Relaxed structures from a DFT study of In on Zn's site at the inversion domain boundary of the type IDB* on (10-10) in ZnO (P63mc)

They can include metastable forms and reference structures, such as a clean host or a free molecule. Learned potentials proposed many of the starting structures, and made any amorphous part.

A guest at one site (InO144Zn143, charge +1), relaxed in r2SCAN:
288
Lattice="9.7068 0 0 0 10.4233 0 0 0 33.7427" pbc="T T T"
Zn -0.001 5.209 0.849
Zn 3.238 5.209 0.849
Zn 6.472 5.212 0.844
O 0.003 3.231 0.867
O 3.234 3.231 0.867
O 6.472 3.234 0.851
O 0.002 8.442 0.871
O 3.235 8.442 0.871
O 6.472 8.444 0.869
Zn 0.002 10.418 0.857
Zn 3.235 10.418 0.857
Zn 6.472 10.419 0.856
O 1.619 0.625 1.811
O 4.853 0.621 1.809
O 8.091 0.621 1.809
Zn 1.618 2.601 1.776
Zn 4.86 2.597 1.759
Zn 8.084 2.597 1.759
O 1.619 5.829 1.799
O 4.856 5.837 1.793
O 8.088 5.837 1.793
Zn 1.619 7.807 1.781
Zn 4.855 7.814 1.783
Zn 8.089 7.814 1.783
O 4.866 3.229 3.643
O 8.078 3.229 3.643
Zn 1.618 5.198 3.648
Zn 4.863 5.208 3.642
Zn 8.081 5.208 3.642
O 1.618 3.215 3.68
O 1.619 8.436 3.666
O 4.857 8.436 3.671
O 8.087 8.436 3.671
Zn 1.618 10.409 3.657
Zn 4.859 10.41 3.66
Zn 8.084 10.41 3.66
Zn 3.264 2.565 4.516
Zn 9.679 2.565 4.515
O 0.003 0.601 4.624
O 3.234 0.601 4.624
O 6.472 0.618 4.611
Zn 6.472 2.589 4.564
O 0 5.835 4.583
O 3.237 5.835 4.583
O 6.472 5.824 4.604
Zn 0 7.812 4.572
Zn 3.237 7.812 4.572
Zn 6.472 7.799 4.586
O 6.472 3.231 6.443
O 3.331 3.255 6.409
O 9.612 3.255 6.409
Zn 3.296 5.276 6.441
Zn 9.648 5.276 6.441
Zn 6.472 5.214 6.474
O 0.021 8.396 6.481
O 3.216 8.396 6.481
O 6.472 8.437 6.465
Zn 3.241 10.374 6.481
Zn 6.472 10.411 6.475
Zn 9.702 10.374 6.481
O 1.618 0.633 7.416
O 4.845 0.579 7.402
O 8.098 0.579 7.402
Zn 4.912 2.598 7.389
Zn 8.031 2.598 7.389
In 1.618 2.768 7.413
O 1.618 5.621 7.425
O 4.87 5.818 7.411
O 8.074 5.817 7.411
Zn 1.618 7.748 7.39
Zn 4.865 7.849 7.395
Zn 8.078 7.849 7.395
O 4.846 2.65 9.346
O 8.096 2.65 9.346
O 1.618 7.837 9.34
Zn 1.618 0.58 9.422
Zn 4.855 0.612 9.38
Zn 8.088 0.612 9.38
Zn 1.618 5.824 9.418
Zn 4.862 5.852 9.385
Zn 8.081 5.852 9.385
O 4.856 7.878 9.356
O 8.087 7.878 9.356
O 1.618 2.654 9.461
O 3.24 0.013 10.291
O 6.471 0.03 10.286
O 9.703 0.013 10.291
Zn 6.471 3.253 10.279
O 3.248 5.236 10.295
O 6.471 5.23 10.285
O 9.694 5.236 10.294
Zn 0 8.45 10.282
Zn 3.236 8.45 10.282
Zn 6.471 8.472 10.289
Zn 3.291 3.27 10.351
Zn 9.652 3.269 10.351
O 6.471 2.632 12.142
O 0.002 7.843 12.146
O 3.234 7.843 12.146
O 6.471 7.838 12.146
Zn 3.24 0.643 12.185
Zn 9.702 0.643 12.185
Zn 6.471 0.656 12.174
O 3.241 2.619 12.179
O 9.701 2.619 12.179
Zn 3.239 5.872 12.188
Zn 6.471 5.864 12.171
Zn 9.703 5.872 12.187
O 1.618 0.018 13.085
O 4.858 0.017 13.086
O 8.084 0.017 13.086
Zn 1.618 3.252 13.113
Zn 4.866 3.253 13.114
Zn 8.076 3.253 13.114
O 1.618 5.229 13.082
O 4.856 5.229 13.086
O 8.086 5.229 13.086
Zn 1.618 8.463 13.099
Zn 4.856 8.462 13.095
Zn 8.086 8.462 13.095
O 4.853 7.833 14.949
O 8.089 7.833 14.949
Zn 1.617 0.643 14.972
Zn 4.855 0.641 14.971
Zn 8.087 0.641 14.971
O 1.617 2.619 14.961
O 4.856 2.618 14.961
O 8.085 2.618 14.961
Zn 1.617 5.855 14.97
Zn 4.855 5.857 14.971
Zn 8.087 5.857 14.971
O 1.617 7.831 14.95
O -0.001 0.013 15.884
O 3.235 0.013 15.884
O 6.471 0.012 15.888
Zn 3.237 3.247 15.902
Zn 6.471 3.249 15.909
Zn 9.705 3.247 15.902
O -0.001 5.225 15.883
O 3.236 5.225 15.883
O 6.471 5.225 15.887
Zn -0.001 8.459 15.896
Zn 3.235 8.459 15.896
Zn 6.471 8.458 15.896
Zn -0.001 0.641 17.764
Zn 3.235 0.641 17.764
Zn 6.471 0.641 17.766
O 3.235 2.619 17.757
O 6.471 2.618 17.761
O 9.706 2.619 17.757
Zn -0.001 5.854 17.763
Zn 3.235 5.854 17.763
Zn 6.471 5.854 17.766
O -0.001 7.831 17.752
O 3.235 7.831 17.752
O 6.471 7.831 17.752
O 1.617 0.014 18.684
O 4.852 0.014 18.685
O 8.089 0.014 18.685
Zn 1.617 3.249 18.694
Zn 4.852 3.249 18.697
Zn 8.089 3.249 18.697
O 1.617 5.226 18.683
O 4.852 5.226 18.684
O 8.089 5.226 18.684
Zn 1.617 8.46 18.691
Zn 4.853 8.46 18.692
Zn 8.089 8.46 18.692
Zn 1.617 0.646 20.559
Zn 4.853 0.646 20.56
Zn 8.089 0.646 20.56
O 1.617 2.624 20.555
O 4.853 2.624 20.556
O 8.089 2.624 20.556
Zn 1.617 5.858 20.558
Zn 4.853 5.858 20.559
Zn 8.089 5.858 20.559
O 1.617 7.836 20.553
O 4.853 7.836 20.553
O 8.088 7.836 20.553
O 0 0.021 21.483
O 3.235 0.021 21.483
O 6.471 0.021 21.483
Zn 0 3.259 21.483
Zn 3.235 3.259 21.483
Zn 6.471 3.259 21.483
O 0 5.233 21.482
O 3.235 5.233 21.482
O 6.471 5.233 21.482
Zn 0 8.471 21.481
Zn 3.235 8.471 21.481
Zn 6.471 8.471 21.481
O 0 7.841 23.35
O 3.235 7.841 23.35
O 6.471 7.841 23.35
Zn 0 0.649 23.36
Zn 3.235 0.649 23.36
Zn 6.471 0.649 23.36
O 0 2.629 23.35
O 3.235 2.629 23.35
O 6.471 2.629 23.351
Zn 0 5.862 23.359
Zn 3.235 5.862 23.359
Zn 6.471 5.862 23.359
O 1.617 0.049 24.269
O 4.853 0.049 24.269
O 8.089 0.049 24.269
Zn 1.617 3.233 24.258
Zn 4.853 3.233 24.259
Zn 8.089 3.233 24.259
O 1.617 5.261 24.267
O 4.853 5.261 24.267
O 8.089 5.261 24.267
Zn 1.617 8.445 24.259
Zn 4.853 8.445 24.259
Zn 8.089 8.445 24.259
Zn 1.618 0.022 26.234
Zn 4.854 0.022 26.234
Zn 8.089 0.022 26.234
O 1.618 3.206 26.227
O 4.854 3.206 26.228
O 8.089 3.206 26.228
Zn 1.618 5.235 26.232
Zn 4.853 5.235 26.233
Zn 8.089 5.235 26.233
O 1.618 8.418 26.228
O 4.854 8.418 26.228
O 8.089 8.418 26.228
O 0 0.625 27.147
O 3.236 0.625 27.147
O 6.471 0.625 27.148
Zn 0 2.604 27.13
Zn 3.236 2.604 27.13
Zn 6.471 2.604 27.131
O 0 5.837 27.145
O 3.236 5.837 27.145
O 6.471 5.837 27.145
Zn 0 7.817 27.132
Zn 3.236 7.817 27.132
Zn 6.471 7.816 27.133
O 0.001 3.23 29.012
O 3.235 3.23 29.012
O 6.472 3.23 29.013
Zn 0.001 5.204 29.009
Zn 3.236 5.204 29.009
Zn 6.472 5.204 29.009
O 0.001 8.442 29.014
O 3.236 8.442 29.014
O 6.472 8.442 29.014
Zn 0.001 10.415 29.012
Zn 3.236 10.415 29.012
Zn 6.472 10.415 29.012
O 1.618 0.626 29.945
O 4.854 0.626 29.945
O 8.09 0.626 29.945
Zn 1.618 2.604 29.931
Zn 4.853 2.604 29.929
Zn 8.091 2.604 29.929
O 1.618 5.838 29.941
O 4.853 5.838 29.94
O 8.09 5.838 29.94
Zn 1.618 7.816 29.934
Zn 4.854 7.816 29.934
Zn 8.09 7.816 29.934
O 1.618 3.234 31.81
O 4.851 3.234 31.808
O 8.092 3.234 31.808
Zn 1.618 5.211 31.798
Zn 4.853 5.211 31.797
Zn 8.091 5.211 31.797
O 1.618 8.445 31.813
O 4.853 8.445 31.813
O 8.09 8.445 31.813
Zn 1.618 10.422 31.802
Zn 4.853 10.422 31.802
Zn 8.09 10.422 31.802
O 0.001 0.627 32.748
O 3.236 0.627 32.748
O 6.472 0.626 32.746
Zn 0.002 2.604 32.725
Zn 3.235 2.604 32.725
Zn 6.472 2.603 32.715
O 0.001 5.839 32.741
O 3.236 5.839 32.741
O 6.472 5.841 32.736
Zn 0.001 7.817 32.73
Zn 3.236 7.817 32.73
Zn 6.472 7.818 32.729

A guest at one site (InO144Zn143, charge +1), relaxed in r2SCAN:
288
Lattice="9.7068 0 0 0 10.4233 0 0 0 33.7427" pbc="T T T"
Zn 0 10.401 0.836
Zn 3.247 10.403 0.837
Zn 6.46 10.403 0.837
O 0 3.215 0.867
O 3.24 3.216 0.864
O 6.467 3.216 0.864
Zn 0 5.192 0.854
Zn 3.239 5.193 0.853
Zn 6.468 5.193 0.853
O 0 8.425 0.872
O 3.237 8.427 0.871
O 6.47 8.427 0.871
O 1.622 0.607 1.778
O 4.854 0.605 1.806
O 8.085 0.607 1.778
Zn 1.623 2.586 1.769
Zn 4.854 2.585 1.784
Zn 8.084 2.586 1.769
O 1.618 5.815 1.806
O 4.854 5.816 1.809
O 8.089 5.815 1.806
Zn 1.62 7.789 1.776
Zn 4.854 7.791 1.786
Zn 8.087 7.789 1.776
Zn 1.659 10.381 3.603
Zn 8.048 10.381 3.603
O 1.632 3.198 3.66
O 4.854 3.197 3.671
O 8.075 3.198 3.66
Zn 1.634 5.177 3.655
Zn 4.854 5.177 3.661
Zn 8.073 5.177 3.654
O 1.612 8.411 3.674
O 4.854 8.422 3.67
O 8.095 8.411 3.674
Zn 4.854 10.398 3.657
O 0 0.614 4.527
Zn 0 2.63 4.55
Zn 0 7.719 4.542
O 3.228 0.587 4.615
O 6.479 0.587 4.615
Zn 3.241 2.568 4.591
Zn 6.466 2.568 4.591
O 0 5.76 4.615
O 3.238 5.807 4.609
O 6.469 5.807 4.609
Zn 3.241 7.778 4.58
Zn 6.466 7.778 4.58
In 0 0.003 6.494
O 0 3.128 6.475
O 3.247 3.209 6.464
O 6.46 3.209 6.464
Zn 0 5.144 6.488
Zn 3.253 5.191 6.478
Zn 6.454 5.191 6.478
O 0 8.349 6.468
O 3.228 8.416 6.462
O 6.479 8.416 6.462
Zn 3.289 10.39 6.481
Zn 6.418 10.39 6.481
O 4.853 0.591 7.426
Zn 4.853 2.623 7.404
Zn 1.656 2.698 7.435
Zn 8.051 2.698 7.435
O 1.615 5.736 7.412
O 8.092 5.736 7.412
O 4.853 5.802 7.405
Zn 1.657 7.745 7.392
Zn 8.05 7.745 7.392
Zn 4.853 7.824 7.387
O 1.694 0.616 7.452
O 8.013 0.616 7.452
O 1.618 7.864 9.342
O 4.853 7.885 9.345
O 8.089 7.864 9.342
Zn 4.853 0.637 9.403
O 1.621 2.684 9.377
O 4.853 2.663 9.362
O 8.085 2.684 9.377
Zn 1.619 5.833 9.4
Zn 8.087 5.833 9.4
Zn 4.853 5.857 9.384
Zn 1.641 0.678 9.459
Zn 8.066 0.678 9.459
O 0 0.035 10.272
O 3.245 0.029 10.308
O 6.462 0.029 10.308
Zn 0 3.28 10.31
Zn 3.253 3.278 10.305
Zn 6.454 3.278 10.305
O 0 5.25 10.298
O 3.243 5.252 10.292
O 6.464 5.252 10.292
Zn 0 8.469 10.269
Zn 3.234 8.47 10.278
Zn 6.473 8.47 10.278
O 0 7.862 12.136
O 3.235 7.854 12.142
O 6.471 7.854 12.142
Zn 0 0.658 12.18
Zn 3.242 0.666 12.195
Zn 6.465 0.666 12.195
O 0 2.633 12.155
O 3.237 2.64 12.157
O 6.47 2.64 12.157
Zn 0 5.888 12.184
Zn 3.237 5.882 12.18
Zn 6.47 5.882 12.18
O 1.617 0.03 13.085
O 4.853 0.027 13.099
O 8.09 0.03 13.085
Zn 1.617 3.266 13.101
Zn 4.853 3.267 13.107
Zn 8.089 3.266 13.101
O 1.617 5.243 13.083
O 4.853 5.244 13.087
O 8.089 5.243 13.083
Zn 1.618 8.476 13.091
Zn 4.853 8.473 13.093
Zn 8.088 8.476 13.091
O 1.617 7.845 14.945
O 4.853 7.844 14.949
O 8.089 7.845 14.945
Zn 1.617 0.656 14.969
Zn 4.853 0.656 14.979
Zn 8.09 0.656 14.969
O 1.618 2.632 14.953
O 4.853 2.632 14.957
O 8.089 2.632 14.953
Zn 1.618 5.868 14.967
Zn 4.853 5.868 14.97
Zn 8.089 5.868 14.967
O 0 0.024 15.884
O 3.233 0.024 15.886
O 6.474 0.024 15.886
Zn 0 3.26 15.897
Zn 3.234 3.26 15.899
Zn 6.472 3.26 15.899
O 0 5.237 15.883
O 3.235 5.237 15.884
O 6.472 5.237 15.884
Zn 0 8.47 15.892
Zn 3.235 8.47 15.892
Zn 6.472 8.47 15.892
O 0 7.842 17.749
O 3.235 7.842 17.75
O 6.471 7.842 17.75
Zn 0 0.652 17.762
Zn 3.234 0.652 17.764
Zn 6.472 0.652 17.764
O 0 2.63 17.753
O 3.235 2.63 17.754
O 6.472 2.63 17.754
Zn 0 5.864 17.761
Zn 3.235 5.864 17.762
Zn 6.471 5.864 17.762
O 1.617 0.024 18.684
O 4.853 0.024 18.683
O 8.09 0.024 18.684
Zn 1.617 3.259 18.691
Zn 4.853 3.259 18.691
Zn 8.089 3.259 18.691
O 1.617 5.236 18.683
O 4.853 5.236 18.683
O 8.089 5.236 18.683
Zn 1.617 8.47 18.688
Zn 4.853 8.47 18.688
Zn 8.089 8.47 18.688
Zn 1.617 0.655 20.557
Zn 4.853 0.655 20.557
Zn 8.089 0.655 20.557
O 1.618 2.633 20.553
O 4.853 2.633 20.553
O 8.089 2.633 20.553
Zn 1.618 5.867 20.557
Zn 4.853 5.867 20.556
Zn 8.089 5.867 20.557
O 1.618 7.844 20.551
O 4.853 7.845 20.551
O 8.089 7.844 20.551
O 0 0.03 21.481
O 3.236 0.03 21.481
O 6.471 0.03 21.481
Zn 0 3.268 21.479
Zn 3.236 3.268 21.479
Zn 6.471 3.268 21.479
O 0 5.242 21.481
O 3.236 5.242 21.481
O 6.471 5.242 21.481
Zn 0 8.479 21.478
Zn 3.236 8.479 21.478
Zn 6.471 8.479 21.478
O 0 2.636 23.348
O 3.236 2.636 23.348
O 6.471 2.636 23.348
O 0 7.847 23.347
O 3.236 7.848 23.347
O 6.471 7.848 23.347
Zn 0 0.657 23.357
Zn 3.236 0.657 23.357
Zn 6.471 0.657 23.357
Zn 0 5.868 23.358
Zn 3.236 5.868 23.357
Zn 6.471 5.868 23.357
O 1.618 0.055 24.266
O 4.853 0.055 24.266
O 8.089 0.055 24.266
Zn 1.618 3.24 24.256
Zn 4.853 3.24 24.255
Zn 8.089 3.24 24.256
O 1.618 5.267 24.267
O 4.853 5.267 24.267
O 8.089 5.267 24.267
Zn 1.618 8.45 24.255
Zn 4.853 8.45 24.255
Zn 8.089 8.45 24.255
Zn 1.618 0.026 26.23
Zn 4.854 0.026 26.229
Zn 8.09 0.026 26.23
O 1.618 3.21 26.226
O 4.854 3.21 26.226
O 8.09 3.21 26.226
Zn 1.618 5.238 26.232
Zn 4.854 5.238 26.231
Zn 8.089 5.238 26.232
O 1.618 8.421 26.226
O 4.854 8.421 26.226
O 8.089 8.421 26.226
O 0 0.627 27.145
O 3.236 0.627 27.143
O 6.472 0.627 27.143
Zn 0 2.606 27.128
Zn 3.236 2.606 27.127
Zn 6.472 2.606 27.127
O 0 5.838 27.147
O 3.236 5.838 27.147
O 6.471 5.838 27.147
Zn 0 7.818 27.129
Zn 3.236 7.818 27.128
Zn 6.471 7.818 27.128
O 0 3.228 29.012
O 3.235 3.228 29.011
O 6.472 3.228 29.011
Zn 0 5.201 29.009
Zn 3.235 5.201 29.008
Zn 6.472 5.201 29.008
O 0 8.439 29.014
O 3.236 8.438 29.013
O 6.472 8.438 29.013
Zn 0 10.412 29.006
Zn 3.235 10.412 29.004
Zn 6.472 10.412 29.004
O 1.618 0.622 29.939
O 4.854 0.622 29.935
O 8.089 0.622 29.939
Zn 1.618 2.6 29.929
Zn 4.854 2.6 29.926
Zn 8.089 2.6 29.929
O 1.618 5.833 29.944
O 4.854 5.833 29.943
O 8.089 5.833 29.944
Zn 1.618 7.811 29.931
Zn 4.854 7.81 29.929
Zn 8.089 7.811 29.931
O 1.618 3.224 31.81
O 4.854 3.226 31.807
O 8.089 3.224 31.81
Zn 1.618 5.201 31.799
Zn 4.854 5.202 31.798
Zn 8.089 5.201 31.799
O 1.618 8.435 31.813
O 4.854 8.435 31.812
O 8.089 8.435 31.813
Zn 1.619 10.412 31.792
Zn 4.854 10.412 31.787
Zn 8.088 10.412 31.792
O 0 0.617 32.734
O 3.238 0.617 32.735
O 6.469 0.617 32.735
Zn 0 2.594 32.723
Zn 3.238 2.595 32.722
Zn 6.47 2.595 32.722
O 0 5.827 32.746
O 3.236 5.828 32.745
O 6.471 5.828 32.745
Zn 0 7.803 32.726
Zn 3.236 7.804 32.727
Zn 6.471 7.804 32.727

A guest at one site (InO144Zn143, charge +1), relaxed in r2SCAN:
288
Lattice="9.7068 0 0 0 10.4233 0 0 0 33.7427" pbc="T T T"
O 3.249 3.211 0.844
O 6.457 3.211 0.844
Zn -0.001 5.178 0.845
Zn 3.245 5.19 0.84
Zn 6.46 5.19 0.84
O -0.001 3.195 0.876
O -0.001 8.416 0.868
O 3.236 8.418 0.869
O 6.47 8.418 0.869
Zn -0.001 10.389 0.855
Zn 3.241 10.392 0.853
Zn 6.465 10.392 0.853
Zn 1.646 2.558 1.72
Zn 8.06 2.558 1.72
O 1.616 0.589 1.82
O 4.853 0.596 1.812
O 8.09 0.589 1.82
Zn 4.853 2.57 1.771
O 1.619 5.803 1.786
O 4.853 5.811 1.803
O 8.086 5.803 1.786
Zn 1.618 7.781 1.772
Zn 4.853 7.789 1.79
Zn 8.087 7.781 1.772
O 1.688 3.223 3.623
O 4.853 3.208 3.646
O 8.018 3.223 3.623
Zn 1.655 5.242 3.647
Zn 8.05 5.242 3.647
Zn 4.853 5.189 3.661
O 1.613 8.362 3.673
O 4.853 8.413 3.67
O 8.093 8.362 3.673
Zn 1.654 10.322 3.653
Zn 8.052 10.322 3.653
Zn 4.853 10.386 3.67
O -0.001 0.518 4.616
O 3.227 0.588 4.611
O 6.479 0.588 4.611
In -0.001 2.588 4.605
Zn 3.291 2.553 4.605
Zn 6.415 2.553 4.605
O -0.001 5.725 4.614
O 3.247 5.806 4.619
O 6.459 5.806 4.619
Zn -0.001 7.734 4.606
Zn 3.25 7.782 4.613
Zn 6.456 7.782 4.613
O 3.23 3.21 6.459
O 6.476 3.21 6.459
Zn 3.243 5.198 6.502
Zn 6.463 5.198 6.502
Zn -0.001 5.256 6.546
O -0.001 8.379 6.471
O 3.237 8.428 6.473
O 6.469 8.428 6.473
Zn 3.237 10.405 6.507
Zn 6.469 10.406 6.507
O 0 3.236 6.56
Zn 0 10.344 6.556
O 1.612 0.597 7.403
O 4.853 0.601 7.399
O 8.094 0.597 7.403
Zn 4.853 2.628 7.401
O 1.633 5.794 7.42
O 4.853 5.798 7.41
O 8.073 5.794 7.42
Zn 1.634 7.825 7.409
Zn 4.853 7.831 7.402
Zn 8.072 7.826 7.409
Zn 1.663 2.624 7.456
Zn 8.042 2.624 7.456
Zn 1.618 0.626 9.398
Zn 4.853 0.64 9.384
Zn 8.088 0.626 9.398
O 1.621 2.657 9.388
O 4.853 2.67 9.353
O 8.085 2.657 9.388
Zn 4.853 5.85 9.392
Zn 1.622 5.854 9.407
Zn 8.084 5.854 9.407
O 1.619 7.879 9.36
O 4.853 7.876 9.356
O 8.087 7.879 9.36
O 0 0.029 10.287
O 3.24 0.034 10.284
O 6.466 0.034 10.284
Zn 0 3.269 10.303
Zn 3.245 3.268 10.303
Zn 6.461 3.268 10.303
O 0 5.246 10.288
O 3.239 5.245 10.293
O 6.467 5.245 10.293
Zn 0 8.472 10.29
Zn 3.24 8.477 10.288
Zn 6.466 8.477 10.288
O 3.236 7.853 12.149
O 6.47 7.853 12.149
Zn 0 0.665 12.175
Zn 3.237 0.664 12.173
Zn 6.469 0.664 12.173
O 0 2.638 12.158
O 3.238 2.638 12.157
O 6.468 2.638 12.157
Zn 0 5.877 12.178
Zn 3.237 5.879 12.179
Zn 6.469 5.879 12.179
O 0 7.85 12.15
O 1.618 0.03 13.081
O 4.853 0.029 13.084
O 8.088 0.03 13.081
Zn 1.619 3.263 13.098
Zn 4.853 3.265 13.104
Zn 8.087 3.263 13.098
O 1.618 5.241 13.084
O 4.853 5.242 13.087
O 8.088 5.241 13.084
Zn 1.618 8.476 13.094
Zn 4.853 8.476 13.095
Zn 8.088 8.476 13.094
O 1.618 7.845 14.95
O 8.089 7.845 14.95
Zn 1.618 0.655 14.962
Zn 4.853 0.655 14.964
Zn 8.088 0.655 14.962
O 1.618 2.632 14.953
O 4.853 2.632 14.957
O 8.088 2.632 14.953
Zn 1.617 5.868 14.964
Zn 4.853 5.868 14.967
Zn 8.089 5.868 14.964
O 4.853 7.845 14.951
O 0 0.026 15.881
O 3.235 0.026 15.882
O 6.471 0.026 15.883
Zn 0 3.26 15.893
Zn 3.235 3.26 15.895
Zn 6.472 3.26 15.895
O 0 5.237 15.882
O 3.235 5.238 15.884
O 6.471 5.238 15.884
Zn 0 8.472 15.891
Zn 3.235 8.472 15.891
Zn 6.471 8.472 15.892
Zn 0 0.655 17.756
Zn 3.235 0.654 17.757
Zn 6.471 0.655 17.757
O 0 2.632 17.752
O 3.235 2.632 17.754
O 6.471 2.632 17.754
Zn 0 5.867 17.757
Zn 3.235 5.867 17.758
Zn 6.471 5.867 17.758
O 0 7.844 17.75
O 3.235 7.844 17.751
O 6.471 7.844 17.751
O 1.617 0.028 18.682
O 4.853 0.028 18.682
O 8.089 0.028 18.682
Zn 1.617 3.262 18.686
Zn 4.853 3.262 18.687
Zn 8.089 3.262 18.686
O 1.617 5.239 18.682
O 4.853 5.239 18.682
O 8.089 5.239 18.682
Zn 1.617 8.474 18.685
Zn 4.853 8.474 18.686
Zn 8.089 8.474 18.685
Zn 1.617 0.66 20.552
Zn 4.853 0.66 20.552
Zn 8.089 0.66 20.552
O 1.617 2.637 20.552
O 4.853 2.637 20.552
O 8.089 2.637 20.552
Zn 1.617 5.872 20.552
Zn 4.853 5.872 20.552
Zn 8.089 5.872 20.552
O 1.617 7.849 20.551
O 4.853 7.849 20.551
O 8.089 7.849 20.551
O 0 0.035 21.481
O 3.235 0.036 21.481
O 6.471 0.036 21.481
Zn 0 3.273 21.474
Zn 3.235 3.273 21.474
Zn 6.471 3.273 21.474
O 0 5.247 21.48
O 3.235 5.247 21.48
O 6.471 5.247 21.48
Zn 0 8.485 21.474
Zn 3.235 8.485 21.474
Zn 6.471 8.485 21.474
O -0.001 2.642 23.346
O 3.235 2.643 23.347
O 6.471 2.643 23.347
O -0.001 7.855 23.347
O 3.235 7.855 23.347
O 6.471 7.855 23.347
Zn -0.001 0.663 23.353
Zn 3.235 0.663 23.354
Zn 6.471 0.663 23.354
Zn -0.001 5.876 23.352
Zn 3.235 5.876 23.352
Zn 6.471 5.876 23.352
Zn 1.617 3.247 24.249
Zn 4.853 3.247 24.25
Zn 8.089 3.247 24.249
O 1.617 0.063 24.267
O 4.853 0.063 24.267
O 8.089 0.063 24.267
O 1.617 5.275 24.264
O 4.853 5.275 24.265
O 8.089 5.275 24.264
Zn 1.617 8.459 24.251
Zn 4.853 8.459 24.252
Zn 8.089 8.459 24.251
Zn 1.617 0.032 26.228
Zn 4.853 0.032 26.229
Zn 8.089 0.032 26.228
O 1.616 3.215 26.222
O 4.853 3.215 26.223
O 8.089 3.215 26.222
Zn 1.617 5.244 26.225
Zn 4.853 5.244 26.226
Zn 8.089 5.244 26.225
O 1.617 8.427 26.225
O 4.853 8.427 26.225
O 8.089 8.427 26.225
O -0.001 0.63 27.148
O 3.235 0.63 27.148
O 6.471 0.63 27.148
Zn -0.001 2.61 27.121
Zn 3.234 2.61 27.119
Zn 6.472 2.61 27.119
O -0.001 5.843 27.144
O 3.235 5.843 27.143
O 6.471 5.843 27.143
Zn -0.001 7.822 27.124
Zn 3.235 7.822 27.123
Zn 6.471 7.822 27.124
O -0.001 3.228 29.01
O 3.232 3.228 29.008
O 6.473 3.228 29.008
Zn -0.001 5.202 29.002
Zn 3.234 5.202 29
Zn 6.472 5.202 29
O -0.001 8.439 29.013
O 3.234 8.44 29.012
O 6.472 8.44 29.012
Zn -0.001 10.413 29.006
Zn 3.234 10.413 29.006
Zn 6.472 10.413 29.006
O 1.617 0.62 29.947
O 4.853 0.619 29.944
O 8.089 0.62 29.947
Zn 1.616 2.597 29.922
Zn 4.853 2.596 29.911
Zn 8.089 2.597 29.922
O 1.617 5.832 29.94
O 4.853 5.834 29.935
O 8.089 5.832 29.94
Zn 1.617 7.809 29.926
Zn 4.853 7.811 29.924
Zn 8.088 7.809 29.926
O 1.615 3.219 31.809
O 4.853 3.222 31.794
O 8.09 3.219 31.809
Zn 1.618 5.197 31.791
Zn 4.853 5.2 31.785
Zn 8.088 5.197 31.791
O 1.616 8.43 31.812
O 4.853 8.432 31.81
O 8.089 8.43 31.812
Zn 1.616 10.406 31.798
Zn 4.853 10.407 31.795
Zn 8.09 10.406 31.798
O 3.234 0.608 32.748
O 6.471 0.608 32.748
Zn -0.001 2.585 32.716
Zn 3.241 2.584 32.701
Zn 6.465 2.584 32.702
O -0.001 5.816 32.742
O 3.237 5.823 32.735
O 6.469 5.823 32.735
Zn -0.001 7.794 32.723
Zn 3.236 7.8 32.723
Zn 6.469 7.8 32.723
O -0.001 0.609 32.753
